Relaxed crystal structures

KHgBi (P63/mmc), relaxed in r2SCAN+rVV10:
{"group": "P6_3/mmc", "cell": {"a": 4.962, "c": 10.006}, "sites": [["K", "2a", 0, 0, 0], ["Hg", "2d", "1/3", "2/3", 0.75], ["Bi", "2c", "1/3", "2/3", 0.25]]}

AgBaN (I4/mmm), relaxed in r2SCAN+rVV10:
{"group": "I4/mmm", "cell": {"a": 9.716, "c": 5.779}, "sites": [["Ba", "8j", 0.1938, 0.5, 0], ["Ag", "8h", 0.1519, 0.1519, 0], ["N", "8i", 0.3064, 0, 0]]}

BaAgBi (P4/nmm), relaxed in r2SCAN+rVV10:
{"group": "P4/nmm", "origin": 2, "cell": {"a": 5.021, "c": 7.72}, "sites": [["Ag", "2a", 0.75, 0.25, 0], ["Bi", "2c", 0.25, 0.25, 0.22], ["Ba", "2c", 0.25, 0.25, 0.6985]]}

BaAuBi (P4/nmm), relaxed in r2SCAN+rVV10:
{"group": "P4/nmm", "origin": 2, "cell": {"a": 5.09, "c": 7.544}, "sites": [["Au", "2a", 0.75, 0.25, 0], ["Bi", "2c", 0.25, 0.25, 0.2138], ["Ba", "2c", 0.25, 0.25, 0.7114]]}

BaAgBi (Pmmn), relaxed in r2SCAN+rVV10:
{"group": "Pmmn", "origin": 2, "cell": {"a": 4.918, "b": 4.918, "c": 16.4}, "sites": [["Ag", "2b", 0.25, 0.75, -0.0017], ["Bi", "2a", 0.25, 0.25, 0.0974], ["Ba", "2a", 0.25, 0.25, 0.8318], ["Ag", "2a", 0.25, 0.25, 0.2671], ["Bi", "2b", 0.25, 0.75, 0.6389], ["Ba", "2b", 0.25, 0.75, 0.4116]]}

BaAgP (P4/nmm), relaxed in r2SCAN+rVV10:
{"group": "P4/nmm", "origin": 2, "cell": {"a": 4.488, "c": 7.489}, "sites": [["Ag", "2a", 0.75, 0.25, 0], ["P", "2c", 0.25, 0.25, 0.2142], ["Ba", "2c", 0.25, 0.25, 0.6746]]}

CaAgSb (P4/nmm), relaxed in r2SCAN+rVV10:
{"group": "P4/nmm", "origin": 2, "cell": {"a": 4.518, "c": 7.35}, "sites": [["Ag", "2a", 0.75, 0.25, 0], ["Sb", "2c", 0.25, 0.25, 0.2505], ["Ca", "2c", 0.25, 0.25, 0.684]]}
